Relaxed surfaces of CsKMg2F6 (Cmcm)

Miller indices refer to the conventional cell with roughly a = 4.0 Å, b = 35.3 Å, c = 4.0 Å. A slab's termination, or an adsorbate's site, needn't be the most stable one. Unless it was free, the lattice is the bulk crystal's, which may come from another functional.

A (010) slab (2 Cs, 12 F, 2 K and 4 Mg atoms), relaxed in r2SCAN+rVV10:
20
Lattice="3.9767 0 0 0 4.0541 0 0 0 31.0046" pbc="T T F"
Cs 0 3.041 8.179
F 1.988 1.014 8.482
F 0 1.014 10.474
Mg 1.988 1.014 10.467
F 1.988 3.041 10.486
F 1.988 1.014 12.435
K 0 3.041 12.465
F 0 1.014 14.271
Mg 1.988 1.014 14.388
F 1.988 3.041 14.595
F 1.988 1.014 16.409
Mg 1.988 3.041 16.617
F 0 3.041 16.734
K 0 1.014 18.54
F 1.988 3.041 18.57
F 1.988 1.014 20.518
F 0 3.041 20.53
Mg 1.988 3.041 20.538
F 1.988 3.041 22.522
Cs 0 1.014 22.826

A (001) slab (6 Cs, 36 F, 6 K and 12 Mg atoms), relaxed in r2SCAN+rVV10:
60
Lattice="3.9767 0 0 -1.9883 17.519 0 0 0 26.5154" pbc="T T F"
Cs 0 10.489 7.842
F 1.988 1.12 8.035
F 0 6.904 8.066
F 1.988 12.67 8.121
Mg 0 1.097 8.301
F 0 3.035 8.337
F 1.988 4.943 8.262
K 0 14.658 8.306
F 1.988 16.637 8.32
Mg 0 4.999 8.363
F 1.988 10.495 9.919
Cs 1.988 7.345 10.067
F 0 12.497 10.117
Mg 1.988 12.494 10.116
F 0 0.953 10.283
K 1.988 3.067 10.257
F 0 5.047 10.326
F 1.988 14.469 10.258
F 0 16.316 10.31
Mg 1.988 16.431 10.287
Cs 0 10.17 12.129
F 1.988 12.41 12.144
K 0 14.418 12.237
Mg 0 1.161 12.287
F 1.988 1.28 12.27
F 0 3.125 12.339
Mg 0 5.118 12.325
F 1.988 5.087 12.338
F 0 7.101 12.289
F 1.988 16.642 12.26
F 1.988 10.418 14.226
F 0 12.432 14.177
Mg 1.988 12.401 14.19
F 1.988 14.394 14.177
F 0 16.239 14.245
Mg 1.988 16.358 14.228
F 0 0.877 14.255
K 1.988 3.101 14.278
F 0 5.109 14.371
Cs 1.988 7.349 14.386
Mg 0 1.088 16.228
F 1.988 1.203 16.205
F 1.988 12.472 16.19
F 1.988 16.566 16.232
F 0 3.05 16.257
K 0 14.452 16.258
Mg 0 5.025 16.4
F 1.988 5.022 16.398
Cs 0 10.174 16.448
F 0 7.024 16.596
F 0 0.882 18.195
K 1.988 2.861 18.209
Mg 1.988 12.52 18.153
F 1.988 14.483 18.179
Mg 1.988 16.422 18.215
F 0 12.576 18.253
F 0 4.849 18.394
F 1.988 10.615 18.449
F 0 16.399 18.481
Cs 1.988 7.03 18.673

A (110) slab (6 Cs, 36 F, 6 K and 12 Mg atoms), relaxed in r2SCAN+rVV10:
60
Lattice="4.0541 0 0 0 17.6315 0 0 0 27.9565" pbc="T T F"
F 1.014 1.56 8.265
K 3.041 3.169 8.324
F 1.014 5.177 8.482
Cs 3.041 7.301 8.459
F 3.041 10.866 9.066
F 1.014 12.777 9.545
Mg 3.041 12.709 9.576
F 3.041 14.665 9.639
F 1.014 16.736 9.985
F 3.041 0.825 10.117
Mg 1.014 1.145 10.109
Mg 3.041 16.481 10.186
F 1.014 3.09 10.427
Mg 1.014 5.064 10.459
F 3.041 5.05 10.47
F 1.014 7.071 10.532
Cs 1.014 10.17 10.971
F 3.041 12.459 11.522
K 1.014 14.306 11.763
F 3.041 16.078 12.026
F 1.014 0.975 12.064
K 3.041 2.901 12.28
F 1.014 4.921 12.477
Cs 3.041 7.111 12.726
F 3.041 10.148 13.176
F 1.014 12.147 13.493
Mg 3.041 12.096 13.489
F 3.041 14.074 13.786
F 1.014 16.282 13.934
F 3.041 0.453 14.023
Mg 1.014 0.691 13.973
Mg 3.041 16.043 13.983
F 1.014 2.66 14.171
Mg 1.014 4.639 14.468
F 3.041 4.588 14.464
F 1.014 6.587 14.781
Cs 1.014 9.624 15.23
F 3.041 11.813 15.48
K 1.014 13.834 15.677
F 1.014 0.657 15.93
F 3.041 15.759 15.892
K 3.041 2.429 16.194
F 1.014 4.276 16.434
Cs 3.041 6.565 16.986
F 3.041 9.664 17.425
F 1.014 11.684 17.486
Mg 3.041 11.67 17.498
F 3.041 13.645 17.53
Mg 1.014 0.254 17.77
Mg 3.041 15.589 17.848
F 1.014 15.91 17.84
F 3.041 -0.002 17.971
F 1.014 2.07 18.318
Mg 1.014 4.025 18.381
F 3.041 3.957 18.412
F 1.014 5.868 18.891
Cs 1.014 9.433 19.498
F 3.041 11.557 19.475
K 1.014 13.566 19.632
F 3.041 15.175 19.691

A (132) slab (12 Cs, 72 F, 12 K and 24 Mg atoms), relaxed in r2SCAN+rVV10:
120
Lattice="8.927 0 0 -3.6126 17.7272 0 0 0 28.4974" pbc="T T F"
F 3.518 1.924 8.166
Cs -0.643 7.414 8.647
F 3.657 5.783 8.775
F -0.192 12.008 9.013
F -1.692 17.488 9.046
Mg 1.992 1.762 9.195
K 5.382 15.564 9.411
K 4.851 3.632 9.554
F 2.068 3.659 9.673
F 0.126 1.683 9.768
F 6.631 5.552 9.768
Mg 2.186 5.591 9.904
F 1.901 7.577 9.862
Cs 2.286 10.931 9.999
F 3.841 13.472 9.971
Mg -0.605 13.394 10.117
F -0.273 15.262 10.096
F 0.386 5.523 10.62
Cs 4.813 7.648 10.583
F -2.363 13.336 10.717
Mg -0.829 17.054 10.675
F 3.917 17.233 10.753
F 2.941 1.273 10.927
Mg 7.586 1.474 10.991
F 4.843 10.985 11.203
K 2.246 15.072 11.223
F 7.615 3.376 11.388
F 5.703 1.502 11.506
Mg 7.531 5.374 11.469
F 3.088 5.457 11.608
F -1.387 7.423 11.621
Mg 4.79 12.908 11.596
F 0.417 12.998 11.645
F -2.396 16.614 11.597
Cs -1.422 10.468 11.981
K 1.302 3.36 12.139
F 4.775 14.819 12.166
F 0.4 16.979 12.239
F 5.82 5.326 12.48
Mg 4.768 16.735 12.471
Mg 4.047 1.323 12.572
F 3.05 12.745 12.554
F 8.548 1.017 12.663
Cs 1.282 7.569 12.703
F 1.276 10.633 12.945
F 4.054 3.219 13.001
K -1.464 14.645 13.037
F -0.419 5.187 13.297
Mg 4.047 5.204 13.322
F 3.014 16.514 13.272
Mg 1.301 12.547 13.425
F 5.788 12.563 13.36
F 2.301 1.2 13.576
F 4.001 7.165 13.63
F 1.246 14.537 13.745
K 6.716 3.135 13.833
Cs 3.982 10.185 13.947
Mg 1.218 16.476 14.056
F 2.264 5.018 14.237
F -3.199 16.687 14.239
F 4.971 0.764 14.259
F -0.493 12.433 14.26
Mg 0.554 0.975 14.441
Cs 6.717 7.266 14.551
K 3.982 14.316 14.665
F 0.525 2.914 14.753
F 6.697 10.286 14.867
F -0.529 16.251 14.921
Mg 0.471 4.905 15.072
F 4.911 4.888 15.137
F 7.685 0.937 15.225
Mg -2.275 12.247 15.175
F 2.19 12.264 15.2
K 3.235 2.807 15.461
F -2.282 14.232 15.497
F 0.495 6.818 15.553
Cs 0.49 9.882 15.794
F 2.151 16.434 15.834
F 7.649 4.706 15.944
Mg -2.275 16.128 15.925
Mg 5.931 0.716 16.027
F 4.879 12.125 16.018
F 1.371 0.472 16.258
F 5.924 2.632 16.331
K 0.469 14.091 16.358
Cs 3.194 6.984 16.516
F 4.168 0.838 16.901
F 1.354 4.453 16.852
Mg 5.909 4.543 16.901
F 3.159 10.028 16.876
F -1.317 11.994 16.889
Mg 3.168 12.077 17.029
F 4.996 15.949 16.992
F 3.084 14.075 17.109
K -0.475 2.379 17.274
F 5.855 6.466 17.294
Mg 3.112 15.977 17.506
F -1.17 16.179 17.571
F 6.782 0.218 17.745
Mg 2.6 0.397 17.823
F 4.135 4.116 17.781
Cs 5.886 9.803 17.915
F 1.386 11.928 17.877
F 2.045 2.19 18.402
Mg 2.377 4.057 18.38
F 6.857 3.979 18.526
Cs -0.515 6.521 18.499
F -0.129 9.874 18.635
Mg -0.414 11.86 18.594
F 4.067 11.899 18.729
F 1.646 15.768 18.729
F -0.297 13.792 18.824
K 5.848 13.82 18.943
K 5.316 1.887 19.086
Mg -0.22 15.689 19.303
F 1.963 5.443 19.485
F -0.15 17.69 19.451
F -1.885 11.668 19.722
Cs 2.415 10.037 19.85
F -1.747 15.528 20.331

A (130) slab (6 Cs, 36 F, 6 K and 12 Mg atoms), relaxed in r2SCAN+rVV10:
60
Lattice="4.0541 0 0 0 18.5067 0 0 0 28.4343" pbc="T T F"
F 3.041 12.42 7.952
F 1.014 14.114 8.901
Mg 3.041 14.054 8.872
F 1.014 2.036 9.175
Cs 1.014 11.232 9.446
F 3.041 15.912 9.391
K 3.041 3.549 9.584
F 1.014 5.442 10.232
F 1.014 17.786 10.262
Mg 3.041 17.503 10.386
Cs 3.041 7.445 10.659
F 3.041 13.271 10.686
F 3.041 0.919 10.81
Mg 1.014 1.204 10.873
K 1.014 14.99 11.39
F 1.014 2.994 11.656
F 3.041 10.556 11.667
Mg 1.014 4.88 12.145
F 3.041 4.873 12.145
F 3.041 16.642 12.062
F 1.014 12.438 12.496
Mg 3.041 12.396 12.463
F 1.014 0.561 12.721
F 1.014 6.808 12.651
F 3.041 14.25 13.265
K 3.041 2.365 13.411
Cs 1.014 9.637 13.597
Mg 3.041 16.119 13.937
F 1.014 16.36 13.952
F 1.014 4.292 14.087
F 3.041 11.651 14.347
F 3.041 18.09 14.483
Mg 1.014 18.331 14.497
Cs 3.041 6.306 14.837
K 1.014 13.578 15.024
F 1.014 1.693 15.169
F 3.041 15.383 15.713
F 3.041 9.135 15.783
F 3.041 3.505 15.939
Mg 1.014 3.548 15.971
F 1.014 11.07 16.289
Mg 3.041 11.063 16.29
F 1.014 17.807 16.373
F 1.014 5.387 16.767
F 3.041 12.949 16.778
K 3.041 0.953 17.045
Mg 3.041 14.739 17.562
F 1.014 15.024 17.625
F 1.014 2.672 17.748
Cs 1.014 8.498 17.776
Mg 1.014 16.947 18.048
F 3.041 10.501 18.202
F 3.041 16.664 18.173
K 1.014 12.394 18.85
F 1.014 0.031 19.043
Cs 3.041 4.711 18.989
F 3.041 13.907 19.259
F 3.041 1.829 19.533
Mg 1.014 1.889 19.562
F 1.014 3.523 20.483

A (241) slab (12 Cs, 72 F, 12 K and 24 Mg atoms), relaxed in r2SCAN+rVV10:
120
Lattice="9.031 0 0 -2.7644 17.8791 0 0 0 26.5788" pbc="T T F"
F 4.357 13.08 7.519
Cs 0.549 9.808 7.848
F 2.34 4.663 8.253
F 8.635 0.799 8.5
F 3.295 10.321 8.642
F -1.176 12.232 8.578
K 7.182 2.843 8.724
Mg 3.334 12.192 8.711
F 0.8 6.937 8.787
F 1.484 16.375 8.773
Cs 3.752 6.946 8.944
K 6.116 14.321 8.898
F 2.493 0.552 9.294
F 5.443 4.704 9.28
Mg 0.869 5.049 9.333
F 1.596 12.553 9.339
Cs 6.139 10.204 9.648
F 0.655 3.083 9.696
F 4.17 16.364 9.81
Mg -0.162 16.578 9.752
Mg 0.746 1.138 9.946
Mg 2.582 17.354 9.918
K 3.486 3.125 10.016
F -0.316 14.661 10.013
F 5.514 1.299 10.124
F 8.101 5.139 10.077
Mg -0.24 12.634 10.215
F 4.31 12.611 10.308
F -1.99 16.796 10.376
F 6.211 7.273 10.523
F -0.138 10.657 10.56
Mg 6.287 5.324 10.895
K 2.498 14.503 10.913
F 1.81 5.281 11.023
F 8.093 0.951 11.114
F 7.028 12.803 11.176
Cs -0.074 7.691 11.348
Mg 5.328 16.818 11.337
F 1.105 16.883 11.255
F 6.409 3.402 11.484
Cs 2.535 10.479 11.624
F 1.723 1.562 11.695
F 5.223 14.871 11.712
Mg 6.365 1.536 11.911
F 4.523 5.428 11.89
F 0.733 12.949 12.027
Mg 5.27 12.922 12.099
F 3.448 17.345 12.081
K -0.012 3.605 12.23
F 2.71 7.602 12.316
F 5.269 10.969 12.346
K -1.077 14.946 12.63
Mg 2.745 5.671 12.705
F 7.24 5.697 12.728
F 4.512 1.349 12.794
F 3.444 13.107 12.938
F 6.203 17 13.02
F 2.697 3.693 13.214
Cs 5.406 8.017 13.166
Mg 1.738 17.206 13.21
Mg 2.64 1.743 13.369
Cs -1.028 10.931 13.413
F 1.681 15.256 13.365
F 7.206 1.949 13.559
F 0.934 5.842 13.641
F -0.135 17.599 13.785
K 5.455 4.003 13.949
Mg 1.633 13.278 13.874
F 6.169 13.252 13.851
F -0.892 7.98 14.232
F 1.668 11.347 14.263
K 4.39 15.343 14.349
F 0.93 1.604 14.498
Mg -0.893 6.027 14.48
F 3.644 6 14.552
F -0.146 13.521 14.689
Mg -1.987 17.412 14.668
F 8.186 4.077 14.867
F 2.655 17.387 14.883
Cs 1.842 8.47 14.954
F -2.032 15.546 15.094
Mg 8.081 2.13 15.242
Cs 4.452 11.258 15.231
F 3.273 2.065 15.324
F 6.38 6.146 15.403
F 8.08 0.118 15.465
F 2.568 13.667 15.556
K 1.88 4.446 15.666
Mg -1.909 13.625 15.683
F 4.516 8.292 16.019
F 7.197 11.676 16.056
F 6.368 2.153 16.203
F 0.068 6.337 16.271
Mg 4.617 6.315 16.364
F 5.308 13.809 16.501
F -1.136 17.65 16.455
F 4.694 4.287 16.566
K 0.891 15.823 16.563
Mg 3.632 17.81 16.633
Mg 1.795 1.595 16.661
Mg 4.54 2.37 16.827
F 0.207 2.585 16.769
Cs 7.27 8.744 16.931
F 3.723 15.865 16.883
F 2.781 6.396 17.24
Mg 3.509 13.9 17.246
F 4.649 0.517 17.285
F -1.066 14.245 17.299
Cs 0.626 12.002 17.635
K 7.293 4.628 17.68
F 2.894 2.574 17.805
F 3.578 12.011 17.792
Mg 1.044 6.756 17.868
F 1.083 8.628 17.937
K 6.227 16.105 17.855
F 5.554 6.717 18.001
F 7.538 0.27 18.079
F 2.037 14.285 18.326
Cs 3.829 9.14 18.731
F 0.021 5.869 19.059

A (152) slab (12 Cs, 72 F, 12 K and 24 Mg atoms), relaxed in r2SCAN+rVV10:
120
Lattice="8.927 0 0 -0.0697 18.0914 0 0 0 26.8793" pbc="T T F"
F -0.041 12.746 7.44
F 7.708 0.081 8.146
Cs 2.314 11.51 8.417
K 5.343 15.976 8.361
F 2.715 1.755 8.625
F 0.21 5.836 8.706
F 3.885 13.854 8.709
Mg 8.349 13.791 8.814
Mg 7.284 1.779 8.87
Cs 4.798 7.62 8.855
F 8.696 15.642 9.008
F 7.649 3.592 9.072
F 5.559 1.584 9.399
F 6.597 13.599 9.402
K 1.52 3.68 9.634
F 3.172 5.629 9.662
F 4.843 11.223 9.652
Mg 7.638 5.487 9.751
Mg 8.228 17.341 9.804
F 3.869 17.423 9.864
F 7.34 7.446 9.985
Mg 3.756 1.341 10.124
K 2.276 15.3 10.154
F 8.414 1.171 10.335
Mg 4.827 13.104 10.273
F 0.427 13.168 10.281
F 5.842 5.266 10.437
Cs 7.501 10.56 10.368
F 6.555 16.861 10.493
Cs 1.309 7.457 10.75
F 3.991 3.179 10.963
F 4.846 14.954 11.019
F 3.067 12.833 11.174
F 2.173 1.182 11.275
Mg 4.033 5.113 11.314
F 1.301 10.667 11.282
F 8.483 5.093 11.438
F 0.386 17.033 11.412
Mg 4.781 16.867 11.489
F 4.068 7.102 11.74
K 6.583 2.995 11.766
K 7.482 14.694 11.84
F 4.963 0.695 11.971
Mg 1.314 12.515 12.008
F 5.804 12.536 11.96
Mg 0.469 0.932 12.081
F 2.262 4.941 12.279
Cs 3.977 10.112 12.287
F 3.051 16.467 12.332
F 1.262 14.442 12.563
F 0.458 2.789 12.657
Cs 6.684 7.108 12.831
F 8.449 12.284 12.819
F 7.63 0.744 12.93
F 4.972 4.708 13.119
Mg 0.496 4.702 13.157
F 6.687 10.114 13.234
Mg 1.294 16.319 13.158
F 5.825 16.575 13.179
K 3.169 2.53 13.366
K 3.986 14.209 13.513
F 0.469 6.625 13.645
F 1.331 0.164 13.7
Mg 5.862 0.421 13.722
Mg 6.66 12.037 13.722
F 2.184 12.032 13.76
F 8.452 15.996 13.949
Cs 0.472 9.631 14.049
F 7.634 4.456 14.06
F 6.698 13.951 14.223
F 5.893 2.297 14.316
F 4.104 0.272 14.547
Cs 3.179 6.628 14.592
F 4.893 11.798 14.601
Mg 6.687 15.807 14.798
F 1.352 4.204 14.92
Mg 5.842 4.224 14.872
F 2.193 16.045 14.908
K 8.601 2.045 15.039
F 3.088 9.638 15.139
K 0.572 13.744 15.114
F 7.6 11.646 15.441
Mg 2.305 17.964 15.39
F 6.7 17.797 15.467
F 5.855 6.073 15.597
Mg 3.123 11.626 15.565
F 4.983 15.558 15.604
F 4.089 3.907 15.706
F 2.309 1.786 15.86
F 3.165 13.56 15.916
Cs 5.847 9.282 16.129
F 1.313 11.473 16.442
F 0.531 17.969 16.386
Cs 8.582 6.179 16.512
F 7.668 15.568 16.544
Mg 2.328 3.636 16.607
F 6.729 3.571 16.599
K 4.88 1.44 16.726
Mg 3.4 15.398 16.755
F 8.742 9.293 16.894
F 3.216 17.408 17.015
Mg 8.445 11.253 17.128
Mg 7.785 17.49 17.075
F 2.312 5.516 17.227
F 3.984 11.11 17.217
K 5.635 13.059 17.245
F 0.558 3.141 17.477
F 1.597 15.156 17.481
F 8.433 13.148 17.807
F 7.386 1.097 17.871
Cs 2.357 9.119 18.024
Mg 8.799 14.96 18.009
Mg 7.734 2.948 18.065
F 3.271 2.885 18.17
F 6.946 10.903 18.173
F 4.441 14.985 18.255
K 1.812 0.763 18.518
Cs 4.842 5.229 18.462
F 8.375 16.658 18.733
F 7.196 3.993 19.439

A (111) slab (8 Cs, 48 F, 8 K and 16 Mg atoms), relaxed in r2SCAN+rVV10 with the first 34 atoms held:
80
Lattice="5.6789 0 0 1.3923 17.5764 0 0 0 27.0955" pbc="T T F"
F 2.116 16.615 11.352
Mg 0.724 1.052 11.515
F 0.724 2.998 11.673
K 3.563 2.97 11.671
Mg 0.724 4.959 11.832
F 0.724 6.94 11.992
Cs 3.563 7.231 12.016
Cs 6.402 10.116 12.25
F 3.563 10.407 12.273
Mg 3.563 12.388 12.434
F 3.563 14.349 12.593
K 6.402 14.377 12.595
Mg 3.563 16.295 12.75
F 2.171 0.732 12.914
F 5.01 1.054 12.94
F 2.171 4.824 13.245
F 5.01 4.837 13.246
F 2.171 12.281 13.849
F 5.01 12.294 13.85
F 2.171 16.064 14.156
F 5.01 16.386 14.182
Mg 3.618 0.823 14.345
K 0.778 2.741 14.5
F 3.618 2.769 14.503
Mg 3.618 4.729 14.662
F 3.618 6.711 14.822
Cs 0.778 7.002 14.846
Cs 3.618 9.887 15.079
F 6.457 10.178 15.103
Mg 6.457 12.159 15.264
K 3.618 14.148 15.425
F 6.457 14.12 15.422
Mg 6.457 16.066 15.58
F 5.065 0.503 15.743
K 4.751 14.796 7.704
F 3.842 3.863 8.01
F 5.724 12.597 7.958
F 6.275 16.732 8.609
K 0.605 2.854 8.782
F 3.574 7.051 8.759
F 2.518 13.944 8.763
Cs 3.658 11.005 8.879
F 3.485 16.604 8.859
Cs 0.746 7.801 9.042
Mg 3.592 5.235 9.172
F 0.899 10.577 9.456
Mg 1.944 15.667 9.545
Mg 6.506 12.68 9.697
Mg 4.931 17.514 9.808
F 6.141 14.549 10.051
F 2.171 1.317 10.17
F 4.937 1.266 10.185
F 2.075 5.033 10.275
F 5.03 5.075 10.369
F 5.015 12.353 11.024
F 2.135 12.45 11.099
F 4.881 16.519 11.392
F 2.299 0.599 15.703
F 5.046 4.668 15.997
F 2.166 4.765 16.072
F 2.151 12.043 16.726
F 5.106 12.085 16.821
F 5.01 15.801 16.925
F 2.244 15.852 16.91
F 1.04 2.569 17.044
Mg 3.643 17.18 17.287
Mg 0.675 4.438 17.398
Mg 5.237 1.451 17.551
F 0.603 6.541 17.639
Mg 3.589 11.883 17.924
Cs 0.756 9.317 18.054
F 3.696 0.514 18.237
Cs 3.523 6.113 18.216
F 4.663 3.174 18.332
F 3.607 10.067 18.336
K 6.576 14.264 18.313
F 0.906 0.386 18.487
F 1.457 4.521 19.137
F 3.339 13.255 19.085
K 2.43 2.322 19.391

A (132) slab (12 Cs, 72 F, 12 K and 24 Mg atoms), relaxed in r2SCAN+rVV10:
120
Lattice="8.927 0 0 -3.6126 17.7272 0 0 0 26.8398" pbc="T T F"
Cs -0.534 7.921 8.054
F -1.277 17.636 8.101
F 2.29 6.941 8.227
F 1.092 13.464 8.174
F 2.426 3.527 8.298
F 6.387 1.765 8.353
Mg 1.961 1.686 8.572
F -0.461 11.179 8.742
K 5.597 15.386 8.664
Cs 2.469 11.191 8.829
F 6.56 5.782 8.895
Mg 2.05 5.271 8.976
F 0.268 1.811 9.213
Mg -0.408 13.086 9.217
F 4.096 13.407 9.157
K 5.108 3.564 9.393
F -0.521 15.148 9.475
F 0.355 5.45 9.704
Cs 4.788 7.783 9.833
F 3.953 17.173 9.825
Mg 7.367 1.445 9.92
F -2.205 13.102 9.944
Mg -0.7 16.998 9.861
F 3.079 1.324 10.092
K 2.256 14.928 10.173
F 7.502 3.435 10.502
F 3.115 5.274 10.524
F 4.854 10.884 10.47
Mg 7.475 5.4 10.591
F -2.379 16.831 10.647
F -1.377 7.426 10.792
Mg 4.924 12.852 10.817
F 0.456 12.855 10.929
F 5.711 1.473 11.023
Cs -1.371 10.464 11.318
F 4.95 14.815 11.31
K 1.12 3.248 11.395
F 5.729 5.305 11.529
Mg 4.783 16.779 11.54
F 0.41 16.976 11.462
F 8.446 1.054 11.817
Cs 1.281 7.557 11.798
F 3.147 12.711 11.762
Mg 4.003 1.274 11.896
K -1.369 14.628 12.087
F 3.961 3.208 12.157
F 1.34 10.538 12.332
F -0.489 5.214 12.396
Mg 3.982 5.156 12.423
F 3.054 16.458 12.361
F 3.956 7.133 12.554
Mg 1.384 12.504 12.63
F 5.859 12.533 12.622
F 2.226 1.228 12.763
F 1.32 14.495 12.942
K 6.683 3.046 13.007
F 2.168 5.055 13.236
Cs 4.051 10.201 13.161
Mg 1.33 16.45 13.237
F -3.144 16.734 13.288
F 4.916 0.717 13.552
Mg 0.441 1.001 13.603
F -0.397 12.396 13.604
Cs 6.648 7.25 13.678
K 4.016 14.405 13.833
F 0.452 2.956 13.897
F -0.454 16.223 14.077
Mg 0.388 4.947 14.21
F 4.84 4.918 14.218
F 6.743 10.318 14.286
F 2.261 12.237 14.444
Mg -2.21 12.295 14.416
F 7.644 0.993 14.479
F 0.431 6.914 14.507
F -2.19 14.243 14.683
K 3.141 2.823 14.752
Mg -2.232 16.178 14.944
Cs 0.491 9.895 15.042
F 2.252 16.397 15.023
F 7.551 4.74 15.078
Mg 5.916 0.672 15.3
F 4.969 12.147 15.311
F 1.362 0.476 15.378
K 0.651 14.203 15.445
F 5.748 2.636 15.53
Cs 3.143 6.988 15.522
F 4.988 15.978 15.817
F 1.315 4.597 15.91
Mg 5.774 4.6 16.023
F 3.148 10.025 16.048
F 4.151 0.62 16.193
Mg 3.223 12.051 16.249
F -1.344 12.177 16.316
F 3.197 14.016 16.338
F 5.844 6.567 16.37
K -0.484 2.524 16.666
F -1.308 16.127 16.748
F 3.976 4.349 16.895
Mg 3.331 16.006 16.919
F 6.745 0.278 17.015
Mg 2.472 0.453 16.979
Cs 5.911 9.668 17.007
F 1.416 12.001 17.136
F 2.292 2.303 17.365
K 5.591 13.887 17.447
Mg 2.179 4.365 17.623
F 1.503 15.641 17.626
F 6.602 4.044 17.683
F 4.138 11.669 17.945
Mg -0.279 12.18 17.864
Cs -0.697 6.26 18.011
F 2.232 6.272 18.098
K 5.102 2.065 18.175
Mg -0.19 15.765 18.268
F -0.655 13.924 18.542
F 4.312 15.686 18.486
F -0.518 10.511 18.613
F 0.68 3.988 18.666
F -0.564 17.542 18.739
Cs 2.305 9.53 18.786

A (221) slab (12 Cs, 72 F, 12 K and 24 Mg atoms), relaxed in r2SCAN+rVV10:
120
Lattice="9.031 0 0 0.8755 17.6097 0 0 0 26.9077" pbc="T T F"
Cs 4.388 10.522 7.925
F 4.836 5.941 8.03
F 8.786 12.295 8.195
K 1.458 2.587 8.345
F 5.964 0.34 8.39
F 4.327 2.665 8.849
F 7.109 14.361 8.769
F 2.761 16.101 8.816
F 8.914 4.569 8.955
Mg 4.342 4.551 9.095
Cs 7.293 6.981 9.129
F 6.943 10.445 9.075
F 2.715 12.225 9.143
Mg 7.123 16.207 9.07
Mg 7.227 12.409 9.215
K 1.134 14.229 9.367
F 9.014 1.032 9.485
Mg 4.531 0.854 9.588
F 2.608 4.734 9.74
F 5.38 16.484 9.802
Cs 0.801 10.245 9.866
F 5.413 12.451 9.965
K 7.335 2.793 10.066
F 2.716 0.809 10.247
F 0.818 6.948 10.366
Mg 3.518 16.25 10.511
F 5.425 4.77 10.617
Mg 0.804 4.992 10.632
F 8.215 16.161 10.557
F 3.617 10.372 10.911
Mg 3.58 12.399 10.858
F 3.527 14.35 10.884
F 0.909 3.023 10.997
F 8.06 12.489 10.957
Mg 0.887 1.042 11.166
F 5.454 1.304 11.163
Cs 3.523 7.351 11.15
F 1.789 16.664 11.436
F 8.072 5.044 11.575
K 6.214 14.435 11.651
F 1.772 12.45 11.812
K 3.519 3.101 11.913
Cs 6.285 10.235 11.945
F 6.255 7.132 12.03
F 8.102 0.924 12.084
F 4.452 16.45 12.256
Mg 9.034 16.504 12.292
F 1.776 5.228 12.399
Mg 6.294 5.2 12.436
F 8.991 14.552 12.546
F 6.314 3.23 12.738
F 4.517 12.492 12.675
Mg 9.016 12.573 12.7
F 1.804 1.36 12.862
F 8.971 10.596 12.875
Mg 6.333 1.264 12.954
Cs 8.974 7.548 13.106
F 7.159 16.836 13.088
F 4.464 5.277 13.263
K 2.641 14.638 13.346
K 9.016 3.334 13.562
F 7.193 12.695 13.645
F 4.499 1.135 13.819
Cs 2.684 10.424 13.802
F 2.687 7.375 14.033
F 9.854 16.612 14.046
Mg 5.324 16.707 13.954
Mg 2.641 5.399 14.207
F 7.141 5.479 14.233
F 5.344 14.741 14.169
F 2.667 3.42 14.361
F 0.85 12.744 14.509
Mg 5.363 12.771 14.472
Mg 2.623 1.468 14.616
F 7.206 1.522 14.651
F 3.555 17.048 14.823
F 5.403 10.839 14.878
Cs 5.373 7.737 14.963
K 8.139 14.871 14.994
F 0.854 5.521 15.095
K 5.443 3.536 15.257
F 3.585 12.927 15.333
F 0.837 1.308 15.472
F 6.204 16.668 15.744
Mg 1.74 16.929 15.742
Cs 8.135 10.62 15.758
F 1.718 14.949 15.911
F 8.13 3.621 16.024
F 3.598 5.483 15.951
Mg 8.078 5.573 16.049
F 8.04 7.6 15.996
Mg 1.822 12.98 16.275
F 6.233 13.201 16.29
Mg 8.14 1.721 16.397
F 3.442 1.81 16.351
F 1.809 11.024 16.542
F 8.941 17.162 16.661
K 4.323 15.179 16.842
F 6.244 5.52 16.943
Cs 1.825 7.727 17.042
F 6.277 1.488 17.106
F 9.05 13.238 17.168
Mg 7.127 17.118 17.319
F 2.644 16.94 17.423
K 1.493 3.743 17.541
Mg 4.43 5.562 17.693
Mg 4.535 1.765 17.837
F 8.943 5.747 17.764
F 4.715 7.526 17.833
Cs 4.365 10.991 17.779
Mg 7.316 13.421 17.813
F 2.743 13.402 17.953
F 8.897 1.871 18.092
F 4.548 3.61 18.139
F 7.331 15.306 18.059
F 4.818 0.022 18.518
K 1.168 15.384 18.563
F 2.872 5.677 18.713
F 6.822 12.031 18.877
Cs 7.269 7.45 18.982
